Relaxed point defects in Ta2Te2Se (C2/m)

Each is one defect in a periodic cell, named by the atoms that it adds and removes. Nearby atoms may have rearranged, and its site needn't be the most stable one. Unless it was free, the lattice is the bulk crystal's, which may come from another functional.

One Ta vacancy (Se10Ta19Te20), relaxed in r2SCAN+rVV10:
49
Lattice="-7.0119 8.6877 -0.0365 6.3479 0 -10.1775 -12.6958 -17.3755 20.355" pbc="T T T"
Te 4.661 1.706 -9.871
Se 1.716 1.708 -7.37
Te -2.011 5.215 -6.469
Ta 0.143 3.422 -6.296
Ta -0.766 1.725 -3.973
Te 1.378 -3.52 -3.733
Te 1.428 0 -3.742
Se -2.36 0 -2.935
Se -2.402 3.398 -2.918
Ta -0.249 -3.481 -1.471
Ta -0.211 0 -1.496
Te -5.419 0 -0.47
Te -5.304 3.476 -0.31
Te -1.741 -5.157 0.342
Te -1.686 -1.706 0.306
Ta -6.808 -1.706 1.391
Ta -6.808 1.706 1.391
Ta -6.747 5.237 1.438
Se -4.632 -1.708 2.807
Se -4.567 -5.156 2.871
Te -8.415 -1.737 3.653
Te -8.415 1.737 3.653
Ta -6.132 -6.894 3.833
Ta -6.205 -3.422 3.881
Ta -6.232 0 3.884
Ta -7.113 -1.725 6.205
Ta -7.23 -5.209 6.307
Te -5.061 -10.372 6.4
Te -5.061 -7.004 6.4
Se -8.777 -6.914 7.273
Se -8.75 -3.398 7.259
Ta -6.597 -13.895 8.706
Ta -6.696 -10.599 8.683
Ta -6.696 -6.777 8.683
Te -11.627 -6.951 9.843
Te -11.652 -3.476 9.867
Te -8.135 -8.688 10.366
Te -8.089 -12.218 10.52
Ta -13.073 -8.688 11.615
Ta -13.095 -5.237 11.616
Se -10.915 -12.219 13.048
Se -10.901 -8.688 13.073
Te -14.707 -5.215 13.886
Ta -12.479 -10.481 14.01
Te -14.584 -8.688 14.019
Ta -13.578 -12.166 16.485
Te -11.317 -13.856 16.622
Se -15.125 -10.462 17.451
Te -17.975 -10.425 20.021

One Se vacancy (Se9Ta20Te20), relaxed in r2SCAN+rVV10:
49
Lattice="-7.0119 8.6877 -0.0365 6.3479 0 -10.1775 -12.6958 -17.3755 20.355" pbc="T T T"
Te 4.613 1.734 -9.886
Se 1.742 1.749 -7.295
Te -2.072 5.213 -6.471
Ta 0.126 3.447 -6.279
Ta -0.743 1.726 -3.953
Te 1.42 -3.474 -3.721
Te 1.438 0 -3.707
Se -2.371 0 -2.929
Se -2.344 3.481 -2.923
Ta -0.212 -3.449 -1.464
Ta -0.236 0 -1.484
Te -5.274 0 -0.311
Te -5.282 3.489 -0.313
Te -1.7 -5.214 0.26
Te -1.735 -1.734 0.291
Ta -6.758 -1.757 1.443
Ta -6.758 1.757 1.443
Ta -6.791 5.227 1.45
Se -4.662 -5.323 2.916
Se -4.605 -1.749 2.883
Te -8.407 -1.729 3.687
Te -8.407 1.729 3.687
Ta -6.331 -7.026 3.866
Ta -6.222 -3.447 3.899
Ta -6.211 0 3.922
Ta -7.065 -8.688 6.188
Ta -7.106 -5.219 6.223
Ta -7.091 -1.726 6.225
Te -4.914 -10.437 6.421
Te -4.914 -6.938 6.421
Se -8.692 -6.962 7.251
Se -8.692 -3.481 7.255
Ta -6.56 -13.926 8.714
Ta -6.549 -10.415 8.684
Ta -6.549 -6.96 8.684
Te -11.637 -10.377 9.928
Te -11.637 -6.998 9.928
Te -11.629 -3.489 9.865
Te -8.048 -12.161 10.438
Te -8.039 -8.688 10.461
Ta -13.139 -5.227 11.628
Ta -13.182 -8.688 11.68
Se -11.01 -12.052 13.093
Te -14.906 -8.688 13.876
Te -14.768 -5.213 13.885
Ta -12.678 -10.35 14.044
Ta -13.454 -12.157 16.4
Te -11.276 -13.901 16.634
Se -15.04 -10.413 17.428
